Relaxed crystal structures

Mg2RhIn5 (P4/mmm), relaxed in r2SCAN:
{"group": "P4/mmm", "cell": {"a": 3.197, "c": 17.232}, "sites": [["Rh", "1a", 0, 0, 0], ["In", "2h", 0.5, 0.5, 0.0949], ["Mg", "2g", 0, 0, 0.2222], ["In", "2h", 0.5, 0.5, 0.3521], ["In", "1b", 0, 0, 0.5]]}
